Relaxed structures from a DFT study of H at the coincidence interface of Ir(111) with Ti(0001)

They can include metastable forms and reference structures, such as a clean host or a free molecule. Learned potentials proposed many of the starting structures, and made any amorphous part.

A slab (HIr96Ti52, net moment 14.1 μB), relaxed in r2SCAN with the first 29 atoms held:
149
Lattice="10.8748 0 0 -5.4374 9.4178 0 0 0 33.02" pbc="T T F"
Ti -0.003 6.283 13.247
Ti 9.043 0.296 13.292
Ti 1.164 1.442 13.292
Ti 4.13 2.063 13.284
Ti 7.022 2.554 13.284
Ti -1.007 3.311 13.296
Ti 2.098 4.223 13.311
Ti 5.151 4.813 13.284
Ti -2.836 5.494 13.311
Ti 3.072 6.899 13.296
Ti 6.096 7.692 13.292
Ti -2.074 8.638 13.296
Ti 0.731 9.131 13.311
Ir 4.12 0.722 15.404
Ir 6.867 0.849 15.409
Ir 2.732 3.05 15.409
Ir 5.435 3.143 15.382
Ir 0.083 3.153 15.443
Ir 8.189 3.216 15.404
Ir -1.328 5.503 15.405
Ir 1.335 5.525 15.405
Ir 3.995 5.492 15.404
Ir 6.705 5.531 15.409
Ir -2.756 7.773 15.443
Ir -0.016 7.82 15.405
Ir 2.665 7.922 15.443
Ir 1.378 0.697 15.53
Ir 9.582 0.853 15.53
Ir 5.344 7.88 15.53
Ti 10.869 0.001 6.511
Ti 2.9 0.743 6.529
Ti 5.835 1.45 6.531
Ti 8.773 2.146 6.53
Ti 0.823 2.898 6.497
Ti 3.766 3.636 6.531
Ti 6.695 4.335 6.531
Ti -1.26 5.064 6.498
Ti 1.674 5.801 6.499
Ti 4.622 6.53 6.53
Ti -3.348 7.253 6.497
Ti -0.431 7.974 6.499
Ti 2.509 8.688 6.497
Ti -0.006 6.279 8.648
Ti 9.203 0.443 8.68
Ti 1.21 1.224 8.679
Ti 4.164 1.936 8.685
Ti 7.109 2.645 8.685
Ti -0.856 3.383 8.659
Ti 2.062 4.1 8.656
Ti 5.023 4.839 8.685
Ti -2.926 5.581 8.656
Ti 2.928 6.992 8.659
Ti 5.883 7.754 8.68
Ti -2.089 8.465 8.659
Ti 0.85 9.159 8.656
Ti 2.872 0.747 11.038
Ti 5.81 1.42 11.046
Ti 8.789 2.122 11.037
Ti 0.836 2.974 11.012
Ti 3.754 3.677 11.047
Ti 6.737 4.33 11.047
Ti -1.244 5.04 10.996
Ti 1.692 5.828 10.996
Ti 4.639 6.558 11.038
Ti -3.288 7.208 11.013
Ti -0.459 7.977 10.996
Ti 2.441 8.663 11.012
Ti 10.871 0.003 11.075
Ir 5.451 0.017 17.703
Ir 8.162 0.047 17.727
Ir 1.389 2.331 17.727
Ir 4.093 2.348 17.707
Ir -1.35 2.399 17.728
Ir 6.795 2.38 17.707
Ir 0.018 4.713 17.701
Ir 2.72 4.694 17.704
Ir 5.417 4.704 17.708
Ir 8.135 4.721 17.704
Ir -1.373 7.051 17.701
Ir 1.348 7.086 17.701
Ir 4.036 7.059 17.73
Ir 6.754 7.054 17.728
Ir -2.693 9.392 17.729
Ir -0.002 0.004 17.76
Ir 0.003 1.58 19.936
Ir 2.73 1.56 19.926
Ir 5.445 1.572 19.919
Ir 8.161 1.592 19.926
Ir -1.358 3.944 19.924
Ir 1.358 3.922 19.924
Ir 4.071 3.921 19.92
Ir 6.793 3.937 19.92
Ir -2.724 6.286 19.924
Ir -0.001 6.282 19.921
Ir 2.702 6.276 19.924
Ir 5.418 6.279 19.928
Ir -4.076 8.632 19.936
Ir -1.347 8.628 19.922
Ir 1.364 8.641 19.923
Ir 4.071 8.64 19.937
Ir 4.079 0.789 22.146
Ir 6.796 0.789 22.147
Ir 2.717 3.143 22.145
Ir 5.436 3.143 22.14
Ir 8.153 3.146 22.145
Ir 4.077 5.495 22.146
Ir 6.794 5.498 22.146
Ir -0.001 7.851 22.149
Ir 1.362 0.787 22.15
Ir 9.513 0.79 22.15
Ir -0.001 3.146 22.154
Ir -1.36 5.498 22.154
Ir 1.358 5.498 22.154
Ir 5.435 7.85 22.155
Ir -2.717 7.851 22.151
Ir 2.715 7.851 22.15
Ir -0.002 0.007 24.356
Ir 2.72 0.004 24.357
Ir 5.438 0.004 24.355
Ir 8.154 0.005 24.357
Ir -1.359 2.365 24.358
Ir 1.357 2.362 24.359
Ir 4.078 2.358 24.352
Ir 6.796 2.361 24.353
Ir -2.717 4.714 24.359
Ir -0.001 4.714 24.364
Ir 2.712 4.711 24.359
Ir 5.434 4.711 24.356
Ir -4.078 7.066 24.357
Ir -1.357 7.063 24.361
Ir 1.355 7.063 24.361
Ir 4.073 7.065 24.357
Ir 0 1.555 26.525
Ir 2.721 1.572 26.527
Ir 5.44 1.574 26.525
Ir 8.155 1.572 26.527
Ir 4.079 3.924 26.526
Ir 6.793 3.929 26.526
Ir -2.736 6.295 26.527
Ir 2.735 6.289 26.527
Ir 5.436 6.284 26.526
Ir -4.08 8.637 26.527
Ir -1.359 8.641 26.529
Ir 1.361 8.639 26.529
Ir 4.078 8.636 26.527
Ir -1.39 3.913 26.564
Ir 1.387 3.91 26.565
Ir -0.001 6.317 26.564
H 0.006 4.706 27.551
